Relaxed surfaces of Na3Ru4O12 (R-3)

Miller indices refer to the conventional cell with roughly a = 5.2 Å, c = 30.6 Å. A slab's termination, or an adsorbate's site, needn't be the most stable one. Unless it was free, the lattice is the bulk crystal's, which may come from another functional.

A (01-15) slab (9 Na, 36 O and 12 Ru atoms, net moment 0.9 μB), relaxed in r2SCAN:
57
Lattice="5.2148 0 0 2.6074 12.549 0 0 0 25.0205" pbc="T T F"
O 2.354 2.165 6.797
O 2.679 7.687 7.146
O 3.578 12.399 7.549
Na 5.424 3.44 7.751
Ru 2.503 0.912 7.942
O 1.299 5.511 8.167
O 6.139 11.921 8.181
Ru 2.798 6.679 8.463
O 4.196 1.709 8.718
O 3.867 5.149 8.673
Ru 5.122 0.072 9.1
Na 5.053 9.793 9.095
O 4.431 7.488 9.21
O 1.567 1.181 9.514
Ru 5.41 5.94 9.708
O 3.136 10.894 9.737
Na 2.833 3.389 9.784
O 1.84 6.99 10.028
O 5.967 4.196 10.343
O 4.497 0.037 10.947
O 6.07 9.907 11.159
O 4.67 5.895 11.467
Ru 2.492 10.829 11.539
Na 2.577 0.961 11.671
O 3.724 3.196 11.812
O 3.489 9.279 12.109
Ru 5.33 4.223 12.195
O 4.076 11.636 12.356
Na 2.607 7.131 12.51
O 1.139 2.627 12.664
Ru 5.1 10.04 12.826
O 1.726 4.984 12.912
O 6.705 11.067 13.208
Na 5.245 0.753 13.35
Ru 2.723 3.434 13.481
O 5.76 8.368 13.553
O 4.359 4.356 13.862
O 3.325 1.676 14.073
O 4.463 10.067 14.678
O 3.375 7.273 14.993
Na 2.381 10.874 15.236
O 2.078 3.369 15.284
Ru 5.02 8.323 15.312
O 1.041 0.533 15.507
O 5.998 6.775 15.811
Ru 2.7 1.642 15.921
Na 5.376 4.47 15.926
O 3.626 0.005 16.303
O 6.563 9.114 16.347
Ru 2.417 7.584 16.557
O 4.291 2.341 16.839
O 3.916 8.752 16.853
Ru 5.32 0.802 17.078
Na 5.006 10.823 17.269
O 1.637 1.864 17.471
O 2.535 6.576 17.875
O 2.86 12.097 18.224

A (0001) slab (6 Na, 24 O and 8 Ru atoms, net moment 0.1 μB), relaxed in r2SCAN:
38
Lattice="5.2148 0 0 -2.6074 4.5161 0 0 0 34.0108" pbc="T T F"
Na 0 0 7.68
O 3.14 0.001 8.434
O 1.038 1.796 8.434
O 3.644 2.719 8.434
Ru 2.607 1.505 9.535
Ru 0 3.011 9.534
O 1.948 0 10.525
O -0.974 1.687 10.525
O 1.633 2.829 10.525
Na 0 0 11.98
O 3.25 0.013 13.403
O 0.994 1.695 13.403
O 3.578 2.808 13.403
Ru 2.607 1.505 14.429
Ru 0 3.011 14.361
O -1.002 1.78 15.495
O 1.567 2.758 15.495
O -0.565 4.494 15.495
Na 0 0 16.56
Na 0 3.011 17.451
O 3.648 0.253 18.515
O 1.002 1.231 18.515
O 3.172 3.033 18.515
Ru 0 0 19.65
Ru 2.607 1.505 19.581
O 1.636 0.202 20.608
O 4.221 1.316 20.608
O 1.965 2.998 20.608
Na 0 3.011 22.031
O 3.582 0.182 23.486
O 0.974 1.323 23.486
O 3.266 3.011 23.486
Ru 0 0 24.476
Ru 2.607 1.505 24.476
O 1.571 0.291 25.577
O 4.177 1.215 25.577
O 2.074 3.01 25.577
Na 0 3.011 26.331

A (10-14) slab (9 Na, 36 O and 12 Ru atoms, net moment 3.5 μB), relaxed in r2SCAN with the first 21 atoms held:
57
Lattice="5.2148 0 0 0 11.7082 0 0 0 26.732" pbc="T T F"
O 0.563 1.713 11.283
O 2.044 10.09 11.576
O 1.612 4.392 11.68
Na 2.607 0.817 11.846
Ru 0 3.413 12.044
O 4.243 4.962 12.631
O 3.248 8.276 12.622
O 3.611 2.64 12.829
O 4.174 10.984 13.066
Ru 2.607 4.245 13.3
Na 0 7.063 13.366
Ru 2.607 9.88 13.432
O 1.041 3.142 13.666
O 1.604 11.486 13.903
O 1.967 5.849 14.11
O 0.971 9.163 14.101
Ru 0 10.713 14.688
Na 2.607 1.601 14.886
O 3.603 9.734 15.052
O 3.171 4.035 15.156
O 4.651 0.705 15.449
O 2.563 0.05 6.949
Na 0.948 10.263 7.723
O 4.267 2.062 7.829
Ru 2.651 1.14 8.28
O 0.081 6.494 8.336
O 1.665 2.689 8.586
O 0.991 0.321 9.051
O 1.488 8.699 9.258
Ru 0.041 1.949 9.424
Ru 5.178 7.565 9.625
Na 2.669 4.709 9.666
O 3.652 0.756 9.771
O 4.155 9.109 9.808
O 4.578 3.554 10.213
O 3.49 6.801 10.309
Ru 2.582 8.372 10.823
Na 5.21 10.929 10.957
O 0.924 7.331 11.183
O 4.29 6.795 15.549
Na 0.004 3.196 15.775
Ru 2.633 5.754 15.909
O 1.725 7.324 16.423
O 0.637 10.572 16.519
O 1.06 5.016 16.924
O 1.562 1.661 16.961
Ru 0.037 6.56 17.107
Na 2.546 9.416 17.066
Ru 5.173 0.468 17.308
O 3.726 5.427 17.474
O 4.224 2.096 17.681
O 3.55 11.437 18.146
O 5.133 7.632 18.396
Ru 2.564 1.277 18.452
O 0.947 0.356 18.903
Na 4.267 3.863 19.009
O 2.651 2.368 19.783

A (10-17) slab (12 Na, 48 O and 16 Ru atoms, net moment 3.7 μB), relaxed in r2SCAN:
76
Lattice="5.2148 0 0 -2.6074 14.5556 0 0 0 26.8315" pbc="T T F"
O 2.662 12.952 6.915
O 1.355 0.813 7.42
O 4.05 1.236 7.805
Ru 2.512 14.267 7.933
O 1.643 7.913 7.962
O 0.143 5.609 8.061
O -0.947 8.742 8.337
Na -0.054 3.113 8.501
Ru 0.057 7.22 8.726
O 0.822 13.644 8.768
Ru 2.509 0.726 8.949
Na 0.193 11.454 8.927
Na 2.48 4.92 9.031
O 2.011 2.597 9.263
Ru 2.681 8.482 9.449
O -1.754 14.326 9.526
O 3.571 6.773 9.622
O 2.014 10.252 9.662
O 1.029 7.519 10.231
O 4.183 3.745 10.501
O 3.234 1.039 10.695
O -0.998 11.535 10.854
Ru 2.604 2.792 11.152
O 1.603 4.475 11.221
O 3.252 8.857 11.227
Ru 2.605 10.712 11.493
O 1.634 12.362 11.613
Na 2.636 6.39 11.799
Na 5.166 0.031 11.853
O 0.954 2.233 11.937
Ru -0.001 3.888 12.17
Na -0.031 8.099 12.196
O 0.992 10.145 12.405
O -0.565 5.735 12.515
Ru -0.005 11.856 12.478
O 3.586 3.049 12.766
O -0.654 13.604 12.868
O -1.594 10.879 13.121
O 1.594 6.947 13.71
O 0.654 4.221 13.963
O 4.237 0.221 14.066
O 0.565 12.09 14.316
Ru 0.005 5.969 14.354
O -0.992 7.68 14.427
Na 0.031 9.726 14.636
Ru 0.001 13.937 14.662
O 1.654 1.036 14.895
Na 2.656 3.239 14.979
Na 2.578 11.435 15.033
O 3.581 5.463 15.219
Ru 2.61 7.113 15.339
O 1.963 8.968 15.605
O -1.603 13.35 15.61
Ru 0.003 0.478 15.68
O 0.998 6.29 15.978
O 4.588 2.23 16.137
O 1.032 14.08 16.33
O -1.029 10.306 16.601
O 3.201 7.573 17.17
O 1.644 11.052 17.21
O 1.754 3.499 17.306
Ru 2.533 9.344 17.382
O 0.596 0.672 17.568
Na 2.735 12.905 17.801
Ru 0.099 2.544 17.882
Na -0.193 6.371 17.905
O 4.393 4.181 18.063
Ru -0.057 10.605 18.105
Na 2.661 0.157 18.33
O 0.947 9.083 18.495
O -0.143 12.216 18.771
Ru 2.703 3.558 18.898
O -1.643 9.912 18.869
O 3.772 2.033 19.026
O 1.253 2.457 19.412
O 2.552 4.873 19.917

A (1 0 -1 10) slab (15 Na, 60 O and 20 Ru atoms, net moment 3.4 μB), relaxed in r2SCAN with the first 32 atoms held:
95
Lattice="5.2148 0 0 0 18.0953 0 0 0 28.1108" pbc="T T F"
O 1.003 16.245 11.705
O 3.648 17.057 12.246
O 1.612 2.999 12.422
Ru 0 9.999 12.434
O 4.651 11.861 12.395
O 0.971 8.347 12.567
Na 0 6.134 12.802
O 4.243 3.921 13.037
O 0.563 0.407 13.21
Ru 0 2.269 13.17
O 3.603 9.27 13.183
O 1.567 13.306 13.359
Ru 2.607 3.56 13.949
O 4.212 14.118 13.9
O 1.967 5.356 13.994
Na 0 16.187 14.008
O 0.64 10.669 14.116
Na 2.607 17.934 14.102
O 3.611 1.907 14.211
Ru 0 12.466 14.162
O 1.041 2.719 14.752
O 4.219 6.756 14.928
Ru 2.607 13.756 14.94
O 2.044 15.618 14.901
O 3.579 12.104 15.073
Na 2.607 9.891 15.308
O 1.636 7.678 15.543
O 3.171 4.164 15.716
Ru 2.607 6.027 15.676
O 0.996 13.027 15.689
O 4.174 17.063 15.865
O 1.604 17.875 16.406
O 1.563 13.373 7.587
O 4.215 14.14 7.866
O 0.143 10.988 8.108
Na 5.149 16.252 8.148
O 0.033 3.617 8.269
O 1.32 6.088 8.353
Ru 0.017 12.686 8.477
O 4.017 6.557 8.645
O 1.999 15.87 8.941
Na 5.15 8.522 8.982
Ru 2.622 14.045 9.014
Ru 5.087 5.085 9.051
Na 2.461 10.427 9.194
O 3.497 12.387 9.412
O 1.991 8.166 9.843
Ru 2.48 6.265 9.873
O 0.982 13.256 9.92
O 4.227 17.327 9.882
O 3.396 4.62 9.979
O 1.658 0.183 10.502
Na 2.657 2.411 10.501
O 0.823 5.43 10.606
O 3.252 14.747 10.689
Ru 2.617 16.61 10.678
O 4.184 9.513 10.823
O 1.615 10.382 11.399
Ru 0.012 17.909 11.448
O 4.584 1.61 11.451
O 3.214 6.897 11.525
Na 2.627 12.389 11.631
Ru 2.607 8.714 11.655
Na 5.191 14.208 11.749
Na 2.641 1.799 16.385
Na 5.197 3.608 16.488
Ru 0.002 7.299 16.459
O 4.622 9.124 16.588
O 3.235 14.41 16.647
O 0.99 5.636 16.705
Ru 2.602 16.226 16.676
O 3.634 6.517 17.284
O 4.594 1.294 17.414
O 1.79 10.598 17.513
Ru 5.207 17.509 17.468
Na 5.166 13.64 17.645
O 0.96 15.847 17.599
O 4.432 11.384 18.148
O 1.615 2.755 18.175
Ru 0.141 9.742 18.237
O 3.612 16.773 18.179
O 0.624 7.844 18.263
O 4.283 3.616 18.627
Na 0.143 5.547 18.941
O 0.555 0.181 19.143
Ru 5.165 1.954 19.124
Ru 2.747 10.916 19.074
Na 2.666 7.466 19.182
O 3.825 9.449 19.471
Ru 2.584 3.343 19.594
O 1.315 9.884 19.755
O 2.571 12.365 19.872
O 2.487 5.054 19.959
O 3.605 1.979 20.293
O 0.987 2.804 20.454

A (0001) slab (12 Na, 48 O and 16 Ru atoms, net moment 1.4 μB), relaxed in r2SCAN:
76
Lattice="5.2148 0 0 0 9.0323 0 0 0 34.9021" pbc="T T F"
Na 0.004 0.019 7.783
O 3.23 0.015 8.797
O 1.03 1.715 8.809
O 3.641 2.751 8.825
O 0.587 4.52 8.818
O 3.626 6.279 8.815
O 0.973 7.32 8.807
Ru 0.025 3.041 9.778
Ru 2.596 7.515 9.803
Ru 2.635 1.504 9.864
Ru 5.196 6.033 9.856
O 4.231 1.778 10.926
O 1.557 2.768 10.915
O 4.632 4.501 10.915
O 1.613 6.273 10.908
O 4.184 7.296 10.926
O 2.039 9.011 10.921
Na 0.006 0.009 12.009
Na 2.607 4.512 11.998
Na 5.209 3.011 12.882
Na 2.613 7.528 12.887
O 3.649 0.254 13.936
O 1.002 1.232 13.936
O 3.169 3.032 13.932
O 1.042 4.77 13.931
O 3.611 5.745 13.931
O 0.566 7.551 13.934
Ru 2.608 1.506 15.003
Ru 0 6.022 14.999
Ru 0.001 0.001 15.073
Ru 2.607 4.516 15.07
O 1.639 0.202 16.029
O 4.222 1.318 16.029
O 1.963 2.999 16.028
O 4.245 4.718 16.025
O 1.614 5.834 16.025
O 4.57 7.512 16.026
Na 0 3.013 17.451
Na 2.608 7.525 17.451
O 3.601 0.187 18.873
O 0.969 1.303 18.873
O 3.252 3.025 18.876
O 0.993 4.703 18.877
O 3.577 5.82 18.877
O 0.644 7.539 18.874
Ru 2.607 1.505 19.829
Ru 0 6.021 19.832
Ru 5.214 -0.001 19.899
Ru 2.607 4.516 19.903
O 1.605 0.274 20.966
O 4.173 1.251 20.966
O 2.042 2.987 20.968
O 4.211 4.793 20.971
O 1.566 5.768 20.971
O 4.653 7.505 20.97
Na 5.209 3.01 22.015
Na 2.613 7.527 22.02
Na 2.602 1.497 22.893
Na 0 6.026 22.904
O 0.568 1.527 23.981
O 3.638 3.241 23.976
O 0.994 4.265 23.994
O 3.19 6.037 23.987
O 1.051 7.769 23.987
O 3.592 8.76 23.976
Ru 5.187 0.001 25.038
Ru 2.626 4.504 25.046
Ru 0.012 3.022 25.099
Ru 2.582 7.497 25.124
O 4.592 1.491 26.106
O 1.634 3.217 26.095
O 4.196 4.259 26.087
O 2.021 6.018 26.084
O 4.182 7.786 26.077
O 1.578 8.822 26.093
Na 2.604 1.487 27.119

A (11-23) slab (15 Na, 60 O and 20 Ru atoms, net moment 0.9 μB), relaxed in r2SCAN with the first 32 atoms held:
95
Lattice="9.0323 0 0 -1.5054 10.374 0 0 0 27.6854" pbc="T T F"
O 2.997 7.847 11.603
Ru 1.505 6.691 11.965
Ru 4.516 6.757 11.982
O 3.033 5.518 12.242
O 1.781 2.346 12.494
O 7.273 2.355 12.457
Na 7.527 9.063 12.581
O 0.254 5.398 12.704
O 5.746 5.407 12.668
O 4.494 2.235 12.919
Ru 3.011 0.996 13.18
Ru 6.022 1.061 13.197
O 3.025 10.28 13.558
Na 0 3.117 13.731
O 1.314 7.281 13.783
O 4.721 7.274 13.807
O 0.191 10.191 13.902
O 5.816 10.197 13.879
Na 3.011 3.98 13.955
O 7.513 7.191 14.127
Ru 6.022 6.036 14.489
Ru 0 6.102 14.506
O 7.549 4.862 14.766
O 2.757 1.7 14.981
O 6.297 1.69 15.018
Na 3.011 8.408 15.105
O 4.77 4.742 15.228
O 1.23 4.752 15.192
O -0.022 1.58 15.443
Ru 7.527 0.34 15.703
Ru 1.505 0.406 15.72
O 7.541 9.625 16.082
O 7.085 3.408 7.144
O 1.919 3.575 7.241
O 4.488 1.633 7.811
Na 8.965 0.232 8.108
Ru 5.979 2.755 8.233
Ru 3.001 2.724 8.267
O 4.507 3.971 8.313
O 1.051 8.05 8.301
O 4.866 7.921 8.392
Na 0.04 4.338 8.563
O 1.807 1.233 8.829
O 7.025 1.191 8.82
Na 3.193 5.99 8.779
O 7.483 8.603 8.996
O 7.583 6.205 9.244
Ru -0.02 7.449 9.49
Ru 6.078 7.41 9.5
O 2.746 3.105 10.04
O 6.292 3.163 10.019
O 1.226 6.036 10.128
O 4.909 6.011 10.242
Na 2.997 9.738 10.2
O -0.053 2.872 10.29
Ru 1.484 1.696 10.677
Ru 7.489 1.666 10.65
O -0.034 0.528 10.956
O 0.168 7.994 11.226
O 5.874 8.033 11.204
O 2.824 0.489 11.32
O 6.135 0.515 11.338
Na 4.497 3.853 11.256
Na 7.549 4.664 11.411
Na 4.511 2.401 16.263
O 5.913 6.587 16.334
O 0.184 6.591 16.358
O 4.717 9.413 16.438
O 1.286 9.45 16.411
Na 7.567 3.245 16.453
O 3.038 6.534 16.661
Ru 1.543 5.399 16.994
Ru 4.557 5.451 17.036
O 7.064 1.075 17.43
O 3.073 4.258 17.439
Na 7.56 7.718 17.517
O 1.872 1.056 17.573
O 0.378 3.92 17.67
O 5.729 3.936 17.661
O 2.994 8.753 18.204
Ru 1.468 9.89 18.199
Ru 4.442 9.979 18.18
O 4.421 0.739 18.549
Na 8.846 1.086 18.786
O 1.037 5.907 18.798
O 5.146 5.932 18.818
Na 3.038 2.695 19.089
O 7.607 3.202 19.239
O 0.309 9.278 19.264
O 5.602 9.542 19.332
Ru 0.075 4.395 19.424
Ru 6.101 4.397 19.425
O 7.602 5.504 19.839
O 1.116 3.629 20.509
O 5.082 3.715 20.561

A (11-20) slab (12 Na, 48 O and 16 Ru atoms), relaxed in r2SCAN with the first 30 atoms held:
76
Lattice="9.0323 0 0 3.0108 10.041 0 0 0 24.7238" pbc="T T F"
O 2.997 8.618 10.418
O 9.011 3.517 10.495
Na 4.516 0 11.058
Ru 7.527 2.383 11.058
Ru 1.505 2.451 11.058
Na 4.516 4.575 11.058
Na 7.527 5.466 11.058
Ru 10.538 7.59 11.058
Ru 4.516 7.658 11.058
O 3.033 6.524 11.622
O 9.046 1.423 11.698
O 2.806 1.423 12.03
O 6.213 1.423 12.054
O 5.746 6.524 12.061
O 9.286 6.524 12.099
O 7.273 3.517 12.625
O 1.781 3.517 12.662
O 4.721 8.618 12.694
O 10.346 8.618 12.67
O 7.513 8.618 13.025
O 4.494 3.517 13.102
Na 0 0 13.666
Ru 3.011 2.383 13.666
Ru 6.022 2.451 13.666
Na 9.032 4.575 13.666
Na 3.011 5.466 13.666
Ru 6.022 7.59 13.666
Ru 9.032 7.658 13.666
O 7.549 6.524 14.229
O 4.53 1.423 14.306
O 7.101 3.244 7.22
O 4.97 7.901 7.238
O 10.175 8.198 7.229
O 1.958 3.488 7.264
Na 3.225 6.102 8.198
O 7.541 8.976 8.222
O 4.509 1.706 8.298
O 4.54 4.075 8.251
Ru 6.008 2.871 8.442
Na 9.089 4.528 8.411
O 7.627 6.591 8.423
Ru 3.015 2.867 8.464
Ru 6.098 7.772 8.491
Ru 9.066 7.862 8.452
Na 9.002 0.252 8.917
O 7.123 1.514 9.38
O 1.775 1.583 9.355
O 10.2 6.524 9.416
O 4.965 6.53 9.571
O 5.798 8.755 10.039
O 2.744 3.667 10.092
O 6.333 3.682 10.086
O 9.266 8.724 10.082
O 7.293 1.317 14.642
O 4.783 6.374 14.632
O 10.226 6.359 14.638
O 1.729 1.286 14.684
O 2.561 3.511 15.153
O 6.359 3.517 15.308
O 9.436 8.527 15.344
O 5.752 8.458 15.369
Na 7.558 9.789 15.807
Ru 1.429 2.269 16.233
Ru 7.493 2.179 16.272
O 8.932 3.45 16.301
Na 7.471 5.513 16.313
Ru 4.511 7.174 16.26
Ru 10.551 7.17 16.282
O 3.018 8.335 16.425
O 9.018 1.065 16.502
Na 4.302 3.939 16.525
O 2.987 5.966 16.472
O 6.384 1.843 17.495
O 2.557 2.14 17.486
O 5.569 6.553 17.46
O 9.458 6.797 17.504

A (01-18) slab (12 Na, 48 O and 16 Ru atoms, net moment 2.4 μB), relaxed in r2SCAN with the first 31 atoms held:
76
Lattice="5.2148 0 0 0 15.6798 0 0 0 27.7948" pbc="T T F"
Na 0 2.93 11.627
O 4.243 9.145 11.709
O 4.174 0.901 11.941
Ru 0 14.937 11.924
O 0.64 13.133 12.09
O 1.003 5.122 12.337
O 1.604 0.151 12.566
O 1.967 7.82 12.813
O 3.648 4.373 12.962
Ru 2.607 6.017 12.979
O 3.579 11.809 13.194
Na 2.607 2.344 13.276
O 4.651 14.447 13.721
Ru 0 12.581 13.799
O 4.219 6.528 13.891
Na 0 8.743 13.897
O 0.996 10.957 13.904
Ru 0 4.904 13.995
O 0.563 3.038 14.074
Na 2.607 15.141 14.519
O 1.636 5.676 14.601
Ru 2.607 11.468 14.816
O 1.567 13.112 14.833
O 3.248 9.665 14.982
O 3.611 1.654 15.229
O 4.212 12.363 15.458
O 4.575 4.352 15.705
O 1.041 0.904 15.854
Ru 0 2.548 15.871
O 0.971 8.34 16.086
Na 0 14.555 16.168
O 5.07 5.396 7.262
O 3.673 2.956 7.45
O 1.019 2.37 7.906
Ru 5.191 3.914 8.084
Na 0.022 0.37 8.38
Na 2.647 6.463 8.619
Ru 2.597 2.782 9.019
O 1.64 4.451 9.07
O 3.234 0.951 9.168
O 5.028 10.8 9.238
O 3.669 8.398 9.467
O 4.246 3.769 9.671
O 1.031 7.865 9.861
Ru 5.179 9.388 10.127
O 0.97 15.277 10.261
Na 0.054 5.839 10.5
O 1.975 2.245 10.774
Ru 2.604 0.376 10.917
O 1.636 9.966 11.027
O 3.585 14.405 10.984
Ru 2.578 8.338 11.079
O 3.168 6.493 11.157
Na 2.54 12.221 11.226
Na 2.674 5.253 16.621
O 2.038 10.994 16.619
Ru 2.633 9.156 16.725
O 1.626 3.084 16.788
O 3.581 7.526 16.758
Ru 2.61 1.45 16.907
O 3.236 15.233 16.988
Na 5.154 11.607 17.323
O 4.236 2.223 17.471
Ru 0.032 8.094 17.669
O 4.168 9.605 17.943
O 1.034 13.793 18.049
O 1.53 9.103 18.321
O 0.199 6.685 18.545
O 2.07 0.834 18.618
O 3.646 13.033 18.628
Ru 2.728 14.746 18.766
Na 2.57 11.074 19.321
Ru 0.091 13.569 19.592
O 4.237 15.016 19.967
O 0.194 11.953 20.218
O 1.698 14.24 20.282

A (11-26) slab (15 Na, 60 O and 20 Ru atoms, net moment 1.2 μB), relaxed in r2SCAN with the first 37 atoms held:
95
Lattice="9.0323 0 0 3.0108 11.3144 0 0 0 27.309" pbc="T T F"
Na 7.527 3.649 11.546
O 7.273 1.197 12.038
O 1.781 1.18 12.071
O 5.83 6.905 12.115
O 9.238 6.894 12.136
O 2.997 6.741 12.43
Ru 6.022 11.025 12.439
O 4.494 0.977 12.462
O 3.033 4.328 12.534
Ru 1.505 5.534 12.525
Ru 9.032 11.086 12.47
Ru 4.516 5.595 12.556
O 7.541 9.879 12.565
O 5.746 4.126 12.924
O 4.707 9.715 12.88
O 10.332 9.726 12.859
O 9.286 4.108 12.957
Na 9.032 1.656 13.449
Na 7.527 7.709 13.655
Na 3.011 2.447 13.86
O 10.346 5.703 14.429
O 5.768 11.31 14.352
O 9.308 11.293 14.385
O 4.721 5.692 14.45
O 7.513 5.539 14.744
O 7.549 3.127 14.847
Ru 6.022 4.333 14.839
Ru 10.538 9.824 14.753
Ru 4.516 9.884 14.784
O 2.989 11.09 14.775
Ru 9.032 4.393 14.87
O 3.025 8.677 14.879
O 1.23 2.924 15.238
O 5.816 8.525 15.173
O 9.224 8.513 15.194
O 4.77 2.907 15.271
Na 4.516 0.455 15.763
O 6.975 3.332 7.057
O 1.916 3.407 7.115
O 4.455 1.426 7.362
Ru 2.952 2.422 8.012
Ru 5.955 2.419 8.015
O 1.981 0.804 8.284
O 6.911 0.78 8.269
O 4.453 3.526 8.473
Na 9.111 4.007 8.764
Na 7.506 10.147 9.185
O 4.89 7.569 9.322
O 10.163 7.623 9.293
Na 3.111 5.886 9.377
O 7.585 5.706 9.745
O 2.631 2.489 9.825
O 6.316 2.474 9.841
O 8.976 2.112 9.979
Ru 7.494 0.868 10.113
Ru 1.474 0.91 10.157
O 7.508 8.086 10.179
O 2.986 11.007 10.207
Ru 6.078 6.794 10.296
Ru 9.02 6.838 10.305
O 5.829 10.918 10.525
O 10.239 5.271 10.595
O 9.16 10.915 10.552
O 4.865 5.268 10.672
Na 4.446 2.96 11.134
Na 3.006 8.971 11.493
Na 3.015 6.447 15.816
Na 7.597 1.144 16.175
O 10.189 10.15 16.637
O 4.815 10.147 16.714
O 5.894 4.504 16.757
O 9.225 4.5 16.784
Ru 6.034 8.581 17.004
Ru 8.976 8.624 17.013
O 3.036 4.411 17.102
O 7.546 7.333 17.13
Ru 1.537 3.194 17.152
Ru 4.549 3.236 17.196
O 3.067 1.992 17.33
O 5.727 1.63 17.468
O 9.412 1.615 17.484
O 7.468 9.713 17.564
Na 2.911 9.532 17.932
O 4.891 7.796 18.016
O 10.164 7.85 17.987
Na 7.547 5.272 18.124
Na 2.932 0.097 18.545
O 7.59 0.578 18.836
O 1.03 3.3 19.025
O 5.132 3.324 19.04
Ru 6.088 1.685 19.294
Ru 9.092 1.682 19.297
O 7.588 2.678 19.947
O 1.094 0.697 20.194
O 5.068 0.772 20.252

A (11-29) slab (15 Na, 60 O and 20 Ru atoms, net moment 3 μB), relaxed in r2SCAN with the first 37 atoms held:
95
Lattice="9.0323 0 0 -1.5054 12.7283 0 0 0 24.5568" pbc="T T F"
O 1.527 6.312 10.561
O 4.325 8.922 10.618
O 7.732 8.907 10.637
Ru 0 7.499 10.772
Ru 3.011 7.553 10.814
O 4.241 6.042 10.908
O 7.781 6.019 10.938
O 1.491 8.703 10.899
Na 7.527 3.518 10.976
Na 1.505 4.221 11.524
O 1.252 1.721 11.562
O 4.792 1.698 11.592
O 6.036 11.765 11.601
Ru 0 0.24 11.728
Ru 6.022 0.186 11.686
O 7.505 1.428 11.938
O 3.202 11.546 11.882
O -0.205 11.561 11.863
Na 6.022 9.433 12.278
O 6.043 4.71 12.618
O -0.191 7.319 12.675
O 3.216 7.304 12.694
Ru 4.516 5.897 12.829
Ru 7.527 5.951 12.871
Na 3.011 1.916 13.033
O -0.276 4.439 12.965
O 3.265 4.416 12.995
O 6.007 7.101 12.956
O 0.276 0.095 13.648
O 5.768 0.119 13.619
Na 6.022 2.619 13.581
O 1.519 10.162 13.658
Ru 0 11.312 13.743
Ru 3.011 11.366 13.784
O 7.718 9.944 13.939
O 4.311 9.959 13.919
O 1.484 12.553 13.995
O 5 4.616 6.916
O 7.601 2.738 6.969
O 1.046 4.853 7.18
Ru 6.05 3.583 7.728
Na 1.389 7.231 7.659
O 5.098 1.93 7.793
O 1.105 2.03 7.763
Ru 0.022 3.636 7.814
O 3.496 10.08 7.869
O -0.425 10.209 8.007
O 6.053 8.212 8.064
O 7.489 4.666 8.346
Na 5.995 12.518 8.409
Ru 4.551 9.133 8.784
Ru 7.528 9.203 8.807
Na 3.215 5.08 8.947
O 3.347 7.5 8.86
O -0.435 7.569 8.858
O 6.02 10.323 9.202
Na 6.163 6.189 9.442
O 3.052 0.567 9.5
O 5.657 3.453 9.546
Ru 1.517 1.719 9.597
Ru 4.523 1.798 9.646
O 0.281 3.303 9.611
O 2.991 2.987 9.721
O 0.16 0.394 9.795
O 5.857 0.429 9.793
Na 1.504 11.053 10.376
Na 1.507 7.813 14.181
O 1.526 3.15 14.836
O 4.356 5.743 14.762
O 7.691 5.709 14.763
O 4.235 2.834 14.946
Ru -0.007 4.339 14.911
O 7.891 2.684 15.011
Ru 2.999 4.418 14.959
O 1.464 5.57 15.056
Na 5.88 12.676 15.115
O 6.023 8.543 15.355
Na 1.301 1.057 15.61
Ru 4.515 9.662 15.749
O 3.446 11.296 15.698
O -0.336 11.365 15.697
Ru 7.493 9.733 15.773
Na 6.048 6.348 16.148
O 6.059 1.472 16.211
O 3.435 8.656 16.55
O 5.99 10.654 16.493
Ru 4.494 2.501 16.743
O -0.486 8.785 16.688
Ru 7.498 2.554 16.829
O 3.411 4.108 16.794
O 8.45 4.207 16.764
Na 1.622 11.634 16.898
O 3.471 1.284 17.377
O 8.548 1.521 17.64
O 5.947 3.4 17.588
